Relaxed surfaces of RbInO2 (Pbca)

Miller indices refer to the conventional cell with roughly a = 6.0 Å, b = 12.2 Å, c = 17.2 Å. A slab's termination, or an adsorbate's site, needn't be the most stable one. Unless it was free, the lattice is the bulk crystal's, which may come from another functional.

A (001) slab (16 In, 32 O and 16 Rb atoms), relaxed in r2SCAN:
64
Lattice="6.0483 0 0 0 12.0987 0 0 0 32.6438" pbc="T T F"
Rb 4.248 5.688 8.302
Rb 4.824 11.737 8.302
O 3.977 2.676 8.536
O 5.095 8.725 8.536
O 0.899 0.779 9.52
In 2.388 2.145 9.514
O 2.126 6.828 9.52
In 0.636 8.194 9.514
O 1.787 3.618 10.845
O 1.238 9.667 10.845
Rb 5.237 2.706 11.018
Rb 3.835 8.756 11.018
In 1.636 5.614 11.114
In 1.388 11.664 11.114
O 3.28 0.456 11.32
O 5.792 6.505 11.32
O 0.321 0.159 12.772
O 2.703 6.208 12.772
In 4.718 5.976 13.05
In 4.355 12.025 13.05
Rb 1.807 2.664 13.395
Rb 1.217 8.713 13.395
O 5.403 4.125 13.641
O 3.669 10.174 13.641
O 3.871 1.194 14.601
O 5.201 7.243 14.601
In 4.81 2.928 15.205
In 4.262 8.978 15.205
Rb 1.537 5.818 15.319
Rb 1.487 11.867 15.319
O 0.423 2.22 16.199
O 2.601 8.269 16.199
O 3.447 3.829 16.445
O 5.625 9.879 16.445
Rb 4.562 0.231 17.325
Rb 4.511 6.281 17.325
In 1.786 3.121 17.439
In 1.238 9.17 17.439
O 0.847 4.856 18.043
O 2.177 10.905 18.043
O 2.379 1.925 19.003
O 0.645 7.974 19.003
Rb 4.831 3.386 19.249
Rb 4.241 9.435 19.249
In 1.694 0.073 19.593
In 1.33 6.123 19.593
O 3.345 5.89 19.872
O 5.727 11.94 19.872
O 0.256 5.593 21.324
O 2.768 11.643 21.324
In 4.66 0.435 21.53
In 4.412 6.485 21.53
Rb 2.213 3.343 21.626
Rb 0.811 9.392 21.626
O 4.811 2.432 21.799
O 4.262 8.481 21.799
In 5.412 3.905 23.13
O 3.923 5.27 23.124
In 3.66 9.954 23.13
O 5.15 11.32 23.124
O 0.953 3.374 24.107
O 2.071 9.423 24.107
Rb 1.224 0.361 24.342
Rb 1.8 6.411 24.342

A (001) slab (16 In, 32 O and 16 Rb atoms), relaxed in r2SCAN:
64
Lattice="6.0483 0 0 0 12.0987 0 0 0 31.5251" pbc="T T F"
Rb 1.555 3.302 8.014
O 0.479 5.974 7.966
Rb 1.469 9.352 8.014
O 2.545 12.023 7.966
In 4.362 0.131 8.598
In 4.711 6.181 8.598
O 5.478 1.751 9.067
O 3.595 7.801 9.067
O 3.712 4.646 9.505
O 5.36 10.696 9.505
In 4.714 3.101 10.419
In 4.358 9.151 10.419
Rb 1.379 0.149 10.486
Rb 1.646 6.198 10.486
O 0.248 3.9 11.468
O 2.776 9.95 11.468
O 3.318 2.187 11.608
O 5.754 8.237 11.608
In 1.662 2.909 12.587
Rb 4.624 5.905 12.579
In 1.362 8.959 12.587
Rb 4.449 11.954 12.579
O 0.705 1.21 13.249
O 2.319 7.259 13.249
O 2.221 4.055 14.204
O 0.803 10.105 14.204
Rb 4.778 2.835 14.657
In 1.672 5.972 14.717
Rb 4.294 8.885 14.657
In 1.352 12.022 14.717
O 3.337 0.329 15.069
O 5.735 6.378 15.069
O 0.313 0.329 16.456
O 2.711 6.378 16.456
In 4.696 5.972 16.808
In 4.376 12.022 16.808
Rb 1.754 2.835 16.868
Rb 1.27 8.885 16.868
O 5.245 4.055 17.322
O 3.827 10.105 17.322
O 3.729 1.21 18.276
O 5.343 7.259 18.276
In 4.686 2.909 18.938
Rb 1.6 5.905 18.946
In 4.386 8.959 18.938
Rb 1.425 11.954 18.946
O 0.294 2.187 19.917
O 2.73 8.237 19.917
O 3.272 3.9 20.057
O 5.8 9.95 20.057
Rb 4.403 0.149 21.039
Rb 4.67 6.198 21.039
In 1.69 3.101 21.107
In 1.334 9.151 21.107
O 0.688 4.646 22.02
O 2.336 10.696 22.02
O 2.453 1.751 22.458
O 0.571 7.801 22.458
In 1.338 0.131 22.927
In 1.686 6.181 22.927
Rb 4.579 3.302 23.512
Rb 4.493 9.352 23.512
O 3.503 5.974 23.559
O 5.57 12.023 23.559

A (011) slab (32 In, 64 O and 32 Rb atoms), relaxed in r2SCAN with the first 76 atoms held:
128
Lattice="6.0483 0 0 0 20.8778 0 0 0 36.5649" pbc="T T F"
Rb 4.257 16.529 12.512
Rb 1.556 11.252 12.622
Rb 1.556 1.009 12.898
Rb 4.815 6.351 12.88
O 5.266 12.561 13.297
O 0.84 17.525 13.287
O 5.208 3.509 13.418
O 0.783 8.472 13.408
Rb 1.233 14.682 13.825
Rb 4.492 20.024 13.807
Rb 4.492 9.781 14.083
Rb 1.791 4.505 14.193
O 3.864 15.087 15.021
O 2.63 11.92 15.093
In 4.323 13.087 15.053
In 1.389 18.269 15.128
O 3.418 1.261 15.25
O 3.372 7.431 15.154
In 4.75 2.82 15.297
In 1.389 7.957 15.307
O 0.783 20.232 15.265
O 3.372 18.241 15.676
O 0.348 6.298 15.959
In 1.725 0.841 16.338
In 4.414 16.582 16.328
O 0.394 2.401 16.385
O 3.807 4.307 16.37
In 4.414 6.27 16.506
O 5.655 12.619 16.542
O 0.348 17.108 16.481
O 0.84 9.452 16.614
In 1.299 11.452 16.581
Rb 4.815 20.034 17.442
Rb 1.468 14.758 17.552
Rb 1.468 4.515 17.828
Rb 4.257 9.857 17.81
O 2.184 0.153 18.217
O 3.807 16.067 18.227
O 3.864 7.014 18.348
O 2.241 11.978 18.338
Rb 4.58 2.652 18.737
Rb 1.791 18.188 18.755
Rb 4.58 13.287 19.013
Rb 1.233 8.011 19.123
O 0.394 15.426 20.023
In 4.75 16.592 19.984
O 5.208 18.593 19.951
In 1.635 0.896 20.058
O 5.7 10.936 20.084
O 2.241 2.859 20.195
O 5.655 4.766 20.18
In 4.323 6.326 20.227
In 1.635 11.463 20.237
O 5.7 0.869 20.606
O 2.676 9.804 20.889
In 1.299 4.346 21.268
O 2.63 5.906 21.315
O 5.266 7.813 21.3
In 4.659 20.088 21.258
In 4.659 9.776 21.437
O 2.676 20.614 21.411
O 2.184 12.957 21.544
In 1.725 14.958 21.511
O 3.418 16.124 21.472
Rb 4.257 2.662 22.372
Rb 1.556 18.263 22.482
Rb 4.815 13.363 22.74
Rb 1.556 8.021 22.758
O 0.84 3.658 23.147
O 5.266 19.572 23.157
O 5.208 10.52 23.278
O 0.783 15.483 23.268
Rb 1.233 0.815 23.685
Rb 4.492 6.157 23.667
Rb 4.492 16.792 23.943
Rb 1.791 11.516 24.053
Rb 4.125 2.535 8.081
O 2.616 4.765 8.443
Rb 4.04 17.812 8.364
O 3.776 20.657 8.527
Rb 5.071 5.96 8.626
Rb 1.249 0.764 9.379
O 5.878 3.764 10.132
In 1.841 4.371 10.238
O 2.223 16.816 10.236
O 0.089 7.983 10.313
O 5.35 11.432 10.319
In 4.252 20.289 10.435
In 1.55 14.973 10.494
In 4.908 9.522 10.558
O 5.434 18.563 10.555
O 5.651 14.728 10.786
O 2.785 2.665 11.005
In 4.663 13.031 11.384
In 1.208 18.305 11.39
O 5.324 0.772 11.527
O 2.688 13.63 11.464
In 4.76 2.764 11.552
O 3.216 9.135 11.55
O 2.577 19.78 11.563
O 2.169 5.819 11.748
In 1.671 7.767 11.659
O 3.879 1.348 24.817
In 4.377 20.278 24.905
In 1.288 4.403 25.013
O 0.724 6.394 25.038
O 3.471 8.264 25.002
O 2.832 18.91 25.014
O 3.36 14.414 25.101
In 4.84 9.74 25.175
In 1.385 15.014 25.181
O 3.263 4.501 25.56
O 0.397 13.317 25.779
O 0.614 9.481 26.009
In 1.141 18.523 26.007
In 1.796 7.755 26.129
In 4.498 13.072 26.071
O 0.699 16.612 26.246
In 4.207 2.796 26.327
O 3.825 11.229 26.329
O 5.959 20.061 26.252
O 0.171 3.403 26.433
Rb 4.799 6.403 27.186
Rb 0.977 1.207 27.939
O 2.272 7.387 28.038
O 3.433 2.402 28.122
Rb 2.008 10.233 28.201
Rb 1.923 4.631 28.484

A (010) slab (16 In, 32 O and 16 Rb atoms), relaxed in r2SCAN with the first 24 atoms held:
64
Lattice="6.0483 0 0 0 17.0149 0 0 0 28.3373" pbc="T T F"
O 2.63 8.643 11.937
O 5.655 16.879 11.937
O 3.864 2.758 12.127
O 0.84 5.749 12.127
O 5.266 10.206 13.029
O 2.241 15.316 13.029
O 2.676 12.066 13.848
O 5.7 13.456 13.848
Rb 1.468 1.023 13.999
Rb 4.492 7.485 13.999
In 4.414 3.219 14.059
In 1.389 5.289 14.059
Rb 1.556 9.53 14.338
In 4.659 11.726 14.278
In 1.635 13.796 14.278
Rb 4.58 15.992 14.338
O 0.348 3.559 14.489
O 3.372 4.949 14.489
O 3.807 1.699 15.308
O 0.783 6.809 15.308
O 5.208 11.266 16.21
O 2.184 14.257 16.21
O 0.394 0.136 16.4
O 3.418 8.372 16.4
Rb 3.868 8.716 8.305
Rb 0.844 16.806 8.305
O 2.089 3.545 8.632
O 5.114 4.962 8.632
In 4.051 3.254 8.844
In 1.027 5.253 8.844
O 5.022 1.608 9.291
O 1.998 6.899 9.291
O 3.782 11.102 9.903
O 0.758 14.421 9.903
O 2.327 0.315 10.528
O 5.351 8.193 10.528
Rb 1.194 11.764 10.864
Rb 4.218 13.758 10.864
In 4.15 0.913 11.123
In 1.126 7.594 11.123
Rb 0.993 2.745 11.266
Rb 4.018 5.762 11.266
In 4.237 9.794 11.324
In 1.213 15.728 11.324
In 4.835 1.287 17.013
In 1.811 7.221 17.013
Rb 2.031 11.253 17.071
Rb 5.055 14.269 17.071
In 4.923 9.421 17.214
In 1.898 16.101 17.214
Rb 1.83 3.257 17.473
Rb 4.854 5.251 17.473
O 0.697 8.822 17.809
O 3.721 16.7 17.809
O 5.29 2.594 18.434
O 2.266 5.913 18.434
O 4.051 10.116 19.047
O 1.026 15.407 19.047
In 5.021 11.762 19.493
In 1.997 13.761 19.493
O 0.935 12.053 19.705
O 3.959 13.469 19.705
Rb 5.204 0.209 20.032
Rb 2.18 8.299 20.032
